Relaxed structures from a DFT study of the I2 stacking fault on (0001) in a random hcp Ru0.833Pt0.167 alloy

They can include metastable forms and reference structures, such as a clean host or a free molecule. Learned potentials proposed many of the starting structures, and made any amorphous part.

The alloy (Pt12Ru60), relaxed in r2SCAN:
72
Lattice="8.1587 -4.7105 0 0 9.4209 0 1.3598 0.7851 12.9945" pbc="T T T"
Ru 4.094 0.822 1.033
Pt 2.689 7.862 1.045
Ru 5.48 -1.577 1.089
Ru 8.18 -1.581 1.087
Ru 1.349 0.805 1.084
Ru 6.814 0.794 1.076
Ru 2.717 3.128 1.094
Ru 5.456 3.128 1.058
Ru 8.137 3.14 1.085
Ru 1.334 5.47 1.076
Pt 4.091 5.487 1.062
Ru 6.817 5.497 1.069
Ru 8.157 -3.145 3.219
Pt 4.075 -0.787 3.204
Ru 6.853 -0.793 3.192
Ru 2.684 1.587 3.22
Pt 5.458 1.584 3.228
Ru 8.172 1.571 3.216
Ru 1.359 3.921 3.212
Ru 4.075 3.924 3.23
Ru 6.813 3.95 3.214
Ru 2.693 6.245 3.246
Ru 5.471 6.262 3.22
Ru 1.308 8.657 3.212
Ru 2.698 3.137 5.341
Ru 1.334 5.454 5.344
Ru 4.089 5.458 5.312
Pt 5.471 -1.569 5.399
Ru 8.188 -1.571 5.376
Ru 1.339 0.807 5.369
Ru 4.068 0.834 5.415
Ru 6.82 0.798 5.4
Ru 5.465 3.149 5.381
Ru 8.12 3.138 5.373
Ru 6.816 5.476 5.37
Pt 2.673 7.86 5.371
Ru 8.154 -3.133 7.504
Ru 4.076 -0.764 7.547
Ru 6.813 -0.776 7.539
Ru 2.702 1.56 7.482
Ru 5.453 1.567 7.522
Ru 8.147 1.573 7.511
Ru 1.332 3.909 7.506
Pt 4.092 3.902 7.513
Ru 6.819 3.93 7.52
Ru 5.46 6.278 7.529
Ru 1.321 8.655 7.511
Pt 2.709 6.281 7.55
Ru 5.434 -1.592 9.637
Ru 4.106 0.76 9.641
Ru 6.802 0.808 9.62
Ru 8.081 -1.551 9.667
Pt 1.332 0.754 9.697
Ru 5.519 3.12 9.722
Ru 8.127 3.083 9.659
Pt 2.715 3.153 9.724
Ru 1.314 5.509 9.67
Ru 6.738 5.509 9.657
Ru 4.123 5.562 9.737
Ru 2.756 7.853 9.73
Ru 4.02 7.001 11.848
Ru 6.858 -2.399 11.88
Ru 2.648 0.002 11.884
Pt 5.44 0.009 11.862
Pt 8.216 -0.005 11.886
Ru 4.097 2.389 11.949
Ru 6.792 2.447 11.91
Ru 2.773 4.718 11.945
Ru 5.429 4.684 11.86
Ru 1.375 7.099 11.929
Ru 1.371 2.318 11.953
Ru 8.167 4.704 11.962

The alloy (Pt12Ru60), relaxed in r2SCAN:
72
Lattice="8.1584 -4.7103 0 0 9.4205 0 -1.3597 -0.785 12.9909" pbc="T T T"
Ru 6.782 2.357 1.019
Pt 6.837 -2.352 1.105
Pt 4.029 -2.342 1.085
Ru 0.004 -0.014 1.066
Ru 2.718 0.047 1.103
Ru 5.361 0.056 1.069
Ru 1.418 2.353 1.091
Ru 4.075 2.364 1.121
Ru 5.43 4.622 1.12
Ru 0.096 4.721 1.09
Ru 2.714 4.677 1.1
Ru 1.328 7.05 1.07
Ru 6.786 -3.927 3.218
Ru 1.371 0.805 3.243
Pt 6.794 0.767 3.241
Ru 1.391 5.481 3.246
Pt 0.012 7.855 3.24
Ru 2.725 -1.581 3.286
Ru 5.409 -1.571 3.274
Ru 4.061 0.792 3.255
Ru 0.037 3.147 3.253
Ru 2.722 3.146 3.276
Ru 5.421 3.155 3.265
Ru 4.081 5.489 3.281
Ru 4.045 -2.367 5.38
Pt 6.799 -2.339 5.39
Pt 0 -0.015 5.424
Ru 2.722 -0.005 5.372
Ru 5.417 0.023 5.371
Ru 1.393 2.375 5.396
Ru 4.079 2.367 5.362
Ru 0.027 4.726 5.427
Ru 2.722 4.712 5.397
Ru 5.406 4.692 5.415
Ru 1.369 7.024 5.428
Ru 6.775 2.339 5.454
Ru 2.686 -1.599 7.523
Ru 1.341 0.786 7.527
Pt 4.068 0.824 7.533
Ru 2.721 3.175 7.533
Ru 4.058 5.477 7.546
Ru 6.807 -3.951 7.606
Pt 5.43 -1.579 7.573
Ru 6.825 0.803 7.556
Ru 0.027 3.155 7.555
Ru 5.452 3.167 7.573
Ru 1.369 5.479 7.556
Ru 0.004 7.838 7.586
Ru 4.059 -2.379 9.68
Ru 6.8 -2.36 9.701
Ru -0.019 -0.02 9.708
Pt 2.721 -0.032 9.724
Ru 5.463 0.026 9.73
Pt 1.362 2.366 9.702
Ru 4.105 2.386 9.717
Ru 6.802 2.355 9.678
Ru -0.004 4.718 9.696
Ru 2.728 4.727 9.685
Ru 5.442 4.717 9.685
Ru 1.35 7.037 9.688
Ru 6.824 0.831 11.832
Ru 1.289 5.496 11.839
Ru -0.008 7.835 11.834
Ru 6.882 -3.984 11.851
Ru 2.665 -1.537 11.9
Pt 5.445 -1.532 11.868
Ru 1.336 0.784 11.916
Ru 4.098 0.844 11.893
Ru 0.019 3.147 11.909
Ru 2.712 3.121 11.888
Ru 5.469 3.107 11.865
Pt 4.063 5.456 11.856

The alloy (Pt12Ru60), relaxed in r2SCAN:
72
Lattice="8.1584 -4.7103 0 0 9.4205 0 0 -1.5701 12.9917" pbc="T T T"
Ru 6.835 -4.013 1.044
Ru 2.679 -1.561 0.979
Ru 1.38 0.726 1.028
Ru 4.037 0.807 1.023
Ru 6.78 0.907 1.049
Ru 2.747 3.144 1.045
Ru 5.44 3.138 0.994
Ru 8.148 3.157 1.014
Ru 1.383 5.519 0.973
Pt 5.386 -1.566 1.105
Pt 0.041 3.103 1.053
Ru 4.014 5.425 1.056
Ru 8.097 -4.675 3.185
Pt 8.148 -0.012 3.247
Ru 2.783 0.054 3.233
Ru 1.444 2.327 3.249
Pt 1.374 7.069 3.216
Ru 4.113 -2.382 3.301
Ru 6.737 -2.384 3.291
Ru 5.417 0.027 3.277
Ru 4.077 2.343 3.28
Ru 6.741 2.384 3.251
Ru 2.798 4.678 3.258
Ru 5.444 4.729 3.287
Ru 5.408 -3.153 5.413
Pt 1.367 -0.803 5.417
Ru 4.085 -0.787 5.403
Ru 6.786 -0.762 5.383
Pt 0.006 1.579 5.389
Ru 2.749 1.582 5.415
Ru 5.445 1.591 5.396
Ru 1.377 3.935 5.44
Ru 4.079 3.928 5.42
Ru 6.783 3.91 5.432
Ru 2.716 6.245 5.428
Ru 8.145 1.56 5.459
Ru 4.035 -2.381 7.532
Ru 2.696 -0.001 7.545
Pt 5.43 0.034 7.549
Ru 4.082 2.387 7.531
Ru 5.425 4.685 7.548
Pt 6.797 -2.358 7.589
Ru 0.013 -0.028 7.62
Ru 1.387 2.374 7.56
Ru 6.82 2.379 7.57
Ru 0.033 4.733 7.561
Ru 2.724 4.701 7.562
Ru 1.356 7.052 7.599
Ru 5.416 -3.17 9.678
Ru 1.337 -0.812 9.73
Pt 4.085 -0.81 9.736
Ru 6.836 -0.747 9.742
Ru 0.001 1.561 9.714
Pt 2.72 1.588 9.709
Ru 5.473 1.609 9.745
Ru 4.086 3.946 9.687
Ru 6.799 3.926 9.693
Ru 1.354 3.951 9.718
Ru 0.003 6.27 9.725
Ru 2.701 6.253 9.715
Ru 1.355 7.055 11.845
Ru 4.033 -2.354 11.876
Pt 6.797 -2.329 11.853
Ru 0.022 -0.026 11.852
Ru 2.71 0.009 11.905
Ru 5.439 0.026 11.889
Ru 4.073 2.342 11.878
Ru 1.391 2.356 11.866
Ru 6.816 2.352 11.858
Ru 0.011 4.726 11.858
Ru 2.707 4.71 11.865
Pt 5.431 4.689 11.863

The alloy (Pt12Ru60), relaxed in r2SCAN:
72
Lattice="8.1584 -4.7103 0 0 9.4205 0 1.3597 -0.785 12.9945" pbc="T T T"
Ru 1.367 0.766 1.013
Ru 4.068 0.796 1.032
Ru 6.791 0.837 1.023
Ru 2.738 3.147 1.032
Ru 5.443 3.146 1.029
Ru 8.158 3.151 0.995
Ru 1.368 5.51 1.01
Ru 4.066 5.466 1.036
Ru 6.806 5.466 1.043
Ru 2.689 7.84 1.008
Pt 5.404 -1.565 1.075
Pt 8.182 -1.572 1.06
Ru 2.746 1.617 3.142
Ru 8.111 -3.159 3.206
Pt 1.363 -0.77 3.196
Ru 4.129 -0.782 3.225
Ru 5.381 1.586 3.174
Pt 8.142 1.553 3.208
Ru 1.423 3.947 3.214
Ru 4.066 3.912 3.174
Ru 6.745 3.955 3.201
Ru 2.777 6.242 3.166
Ru 5.444 6.262 3.226
Ru 6.767 -0.798 3.255
Ru 6.717 -2.388 5.401
Pt 2.747 -0.028 5.407
Ru 5.462 -0.021 5.386
Ru 8.161 0.043 5.368
Pt 1.364 2.362 5.378
Ru 4.138 2.392 5.432
Ru 6.801 2.406 5.417
Ru 2.722 4.737 5.418
Ru 5.447 4.716 5.423
Ru 8.089 4.7 5.432
Ru 4.091 7.018 5.427
Ru 1.349 7.018 5.48
Ru 5.398 -1.59 7.559
Pt 8.162 -1.574 7.58
Ru 1.371 0.76 7.623
Ru 4.053 0.782 7.554
Pt 6.792 0.812 7.56
Ru 2.743 3.154 7.571
Ru 5.438 3.156 7.56
Ru 8.178 3.156 7.58
Ru 1.399 5.51 7.584
Ru 4.086 5.487 7.602
Ru 6.788 5.476 7.575
Ru 2.72 7.838 7.6
Ru 8.173 -4.713 9.695
Ru 6.779 -2.381 9.69
Ru 2.696 -0.029 9.736
Ru 8.194 0.039 9.742
Ru 1.368 2.335 9.731
Pt 4.081 2.369 9.729
Ru 2.716 4.73 9.727
Ru 5.443 4.722 9.692
Ru 4.06 7.038 9.727
Ru 1.365 7.059 9.72
Pt 5.448 -0.022 9.754
Ru 6.836 2.394 9.759
Pt 8.166 -1.536 11.834
Ru 5.379 -1.572 11.888
Ru 1.389 0.753 11.865
Ru 4.067 0.786 11.933
Ru 6.794 0.815 11.915
Ru 5.438 3.12 11.915
Ru 8.179 3.125 11.876
Ru 2.749 3.157 11.883
Ru 1.377 5.525 11.876
Ru 4.062 5.495 11.883
Pt 6.796 5.463 11.859
Ru 2.715 7.841 11.87

The alloy (Pt12Ru60), relaxed in r2SCAN:
72
Lattice="8.1584 -4.7103 0 0 9.4205 0 -1.3597 0.785 12.9951" pbc="T T T"
Ru 1.373 0.764 1.028
Ru 4.062 0.808 1.046
Ru 6.785 0.836 1.047
Ru 1.378 5.509 1.013
Ru 2.689 7.839 1.018
Ru -0.001 7.855 0.991
Pt 5.399 -1.564 1.086
Pt 0.026 3.137 1.059
Ru 2.747 3.147 1.051
Ru 5.44 3.149 1.056
Ru 4.066 5.463 1.084
Ru 6.81 5.455 1.06
Pt 1.367 -0.783 3.195
Ru 4.083 -0.788 3.236
Ru 6.777 -0.787 3.222
Ru -0.016 1.565 3.169
Ru 2.727 1.593 3.18
Ru 5.418 1.583 3.17
Ru 1.393 3.922 3.21
Ru 4.083 3.922 3.186
Ru 6.778 3.936 3.2
Pt -0.004 6.261 3.209
Ru 2.739 6.27 3.169
Ru 5.443 6.271 3.219
Ru 5.393 -1.586 5.331
Ru 4.106 0.789 5.29
Ru 5.444 3.138 5.322
Ru 2.765 3.185 5.318
Ru 6.73 5.452 5.34
Pt 1.374 0.787 5.405
Ru 6.764 0.819 5.378
Pt -0.018 3.17 5.38
Ru 1.424 5.507 5.359
Ru 4.071 5.496 5.358
Ru -0.07 7.83 5.404
Ru 2.782 7.812 5.396
Pt 4.081 2.402 7.541
Ru 2.705 4.762 7.547
Ru 6.821 -2.414 7.615
Ru 2.681 -0.084 7.587
Pt 5.458 -0.013 7.558
Ru 1.313 2.347 7.572
Ru 6.874 2.388 7.587
Ru 0.016 4.758 7.567
Ru 5.477 4.767 7.588
Ru 4.042 7.029 7.582
Ru 1.368 7.06 7.609
Ru -0.025 9.4 7.605
Ru 5.449 -3.146 9.72
Ru 4.064 -0.808 9.7
Ru 6.803 -0.797 9.739
Ru -0.018 1.551 9.747
Pt 2.732 1.553 9.744
Pt 1.363 3.939 9.72
Ru 6.797 3.917 9.736
Ru -0.012 6.293 9.75
Ru 2.729 6.285 9.731
Ru 5.458 1.603 9.76
Ru 4.114 3.948 9.781
Ru 1.345 8.622 9.754
Pt 5.446 0.03 11.85
Ru 6.834 -2.388 11.863
Ru 2.665 0.009 11.909
Ru 4.071 2.385 11.921
Ru 6.81 2.378 11.89
Ru 0.034 4.72 11.89
Ru 2.719 4.691 11.909
Ru 5.455 4.695 11.889
Pt 4.072 7.036 11.881
Ru 1.342 7.062 11.871
Ru -0.006 9.416 11.87
Ru 1.348 2.354 11.951

The alloy (Pt12Ru60), relaxed in r2SCAN:
72
Lattice="8.1584 -4.7103 0 0 9.4205 0 0 1.5701 12.9937" pbc="T T T"
Ru 1.376 0.774 1.033
Ru 6.779 0.839 1.047
Ru 8.156 3.144 0.996
Ru 1.381 5.508 1.027
Ru 2.7 7.841 1.014
Pt 5.398 -1.564 1.105
Ru 4.067 0.807 1.064
Pt 0.026 3.148 1.08
Ru 2.754 3.147 1.059
Ru 5.434 3.144 1.056
Ru 4.069 5.459 1.085
Ru 6.806 5.458 1.079
Ru 8.133 -3.149 3.181
Ru 6.773 -0.787 3.238
Pt 8.156 1.543 3.205
Ru 2.742 1.596 3.183
Ru 5.419 1.58 3.198
Ru 1.413 3.915 3.221
Ru 4.081 3.921 3.21
Ru 6.766 3.937 3.218
Ru 2.749 6.26 3.21
Ru 5.437 6.267 3.247
Pt 1.364 8.631 3.18
Ru 4.08 -0.783 3.251
Ru 5.406 -1.577 5.348
Ru 4.089 0.785 5.326
Ru 6.77 0.808 5.347
Ru 5.435 3.144 5.334
Ru 6.775 5.484 5.347
Pt 1.373 0.775 5.374
Ru 2.76 3.147 5.364
Ru 8.139 3.127 5.403
Pt 0.002 3.152 5.36
Ru 1.379 5.501 5.366
Ru 4.082 5.492 5.356
Ru 2.724 7.827 5.367
Ru 4.014 -0.82 7.529
Ru 2.663 1.568 7.529
Pt 5.435 1.584 7.524
Ru 1.415 3.95 7.528
Ru 4.071 3.974 7.46
Ru 6.808 3.952 7.524
Ru 5.405 6.232 7.504
Ru 0.054 6.309 7.512
Ru 2.75 6.291 7.48
Ru 1.353 8.623 7.531
Pt 6.788 -0.802 7.558
Ru -0.001 1.519 7.588
Ru 6.838 -2.392 9.74
Ru 5.399 -0.048 9.729
Ru 1.3 2.325 9.74
Pt 4.069 2.343 9.738
Ru 6.854 2.421 9.728
Ru 0.021 4.706 9.742
Pt 2.712 4.741 9.717
Ru 8.154 4.709 9.741
Ru 4.094 7.102 9.711
Ru 2.712 -0.034 9.759
Ru 5.499 4.738 9.765
Ru 1.339 7.12 9.757
Pt 6.803 0.817 11.849
Pt 5.433 -1.599 11.893
Ru 1.359 0.785 11.904
Ru 4.033 0.801 11.901
Ru 0.029 3.118 11.889
Ru 2.718 3.143 11.949
Ru 5.431 3.167 11.926
Ru 1.395 5.5 11.907
Ru 4.08 5.475 11.918
Ru 6.807 5.48 11.912
Ru 2.707 7.84 11.908
Ru 0.013 7.866 11.907

The alloy (Pt12Ru60), relaxed in r2SCAN:
72
Lattice="8.1584 -4.7103 0 0 9.4205 0 1.3597 0.785 12.9936" pbc="T T T"
Ru 8.153 3.134 1.035
Ru 2.712 7.838 1.047
Pt 5.408 -1.57 1.086
Pt 8.184 -1.569 1.07
Ru 1.371 0.768 1.056
Ru 4.077 0.8 1.083
Ru 6.784 0.827 1.063
Ru 2.753 3.153 1.072
Ru 5.437 3.151 1.079
Ru 1.373 5.503 1.055
Ru 4.075 5.468 1.1
Ru 6.794 5.463 1.081
Ru 8.136 -3.148 3.188
Pt 8.155 1.544 3.225
Ru 2.745 1.599 3.184
Ru 5.424 1.585 3.204
Ru 1.412 3.921 3.224
Ru 4.084 3.926 3.213
Ru 6.772 3.943 3.22
Ru 2.757 6.257 3.215
Pt 1.374 8.631 3.201
Ru 4.088 -0.787 3.26
Ru 6.774 -0.787 3.25
Ru 5.437 6.269 3.254
Pt 8.161 -1.556 5.349
Ru 4.089 0.788 5.335
Ru 5.435 3.15 5.336
Ru 5.401 -1.576 5.358
Pt 1.372 0.773 5.378
Ru 6.767 0.811 5.354
Ru 8.141 3.131 5.428
Ru 2.762 3.16 5.374
Ru 1.392 5.508 5.396
Ru 4.083 5.488 5.387
Ru 6.767 5.478 5.379
Ru 2.731 7.812 5.398
Ru 4.043 -0.804 7.508
Pt 6.786 -0.79 7.548
Ru 2.698 1.569 7.495
Pt 5.419 1.601 7.525
Ru 8.176 1.586 7.506
Ru 1.388 3.939 7.521
Ru 4.081 3.946 7.507
Ru 6.802 3.942 7.517
Ru 2.733 6.271 7.519
Ru 5.419 6.271 7.5
Ru 1.366 8.632 7.54
Ru 8.175 -3.164 7.563
Ru 1.339 5.544 9.636
Ru 6.78 5.501 9.621
Ru 5.402 -1.609 9.672
Ru 8.16 -1.593 9.655
Ru 1.273 0.777 9.704
Pt 4.065 0.752 9.719
Ru 6.835 0.832 9.727
Ru 8.166 3.141 9.657
Pt 2.704 3.178 9.704
Ru 5.509 3.215 9.688
Ru 4.105 5.538 9.7
Ru 2.693 7.795 9.666
Pt 8.18 0.039 11.835
Pt 6.787 -2.406 11.869
Ru 2.705 -0.022 11.934
Ru 5.371 0.042 11.915
Ru 1.395 2.26 11.898
Ru 6.758 2.377 11.909
Ru 5.408 4.637 11.907
Ru 2.811 4.746 11.913
Ru 8.209 4.669 11.923
Ru 1.391 7.106 11.918
Ru 4.043 7.056 11.91
Ru 4.095 2.367 11.972
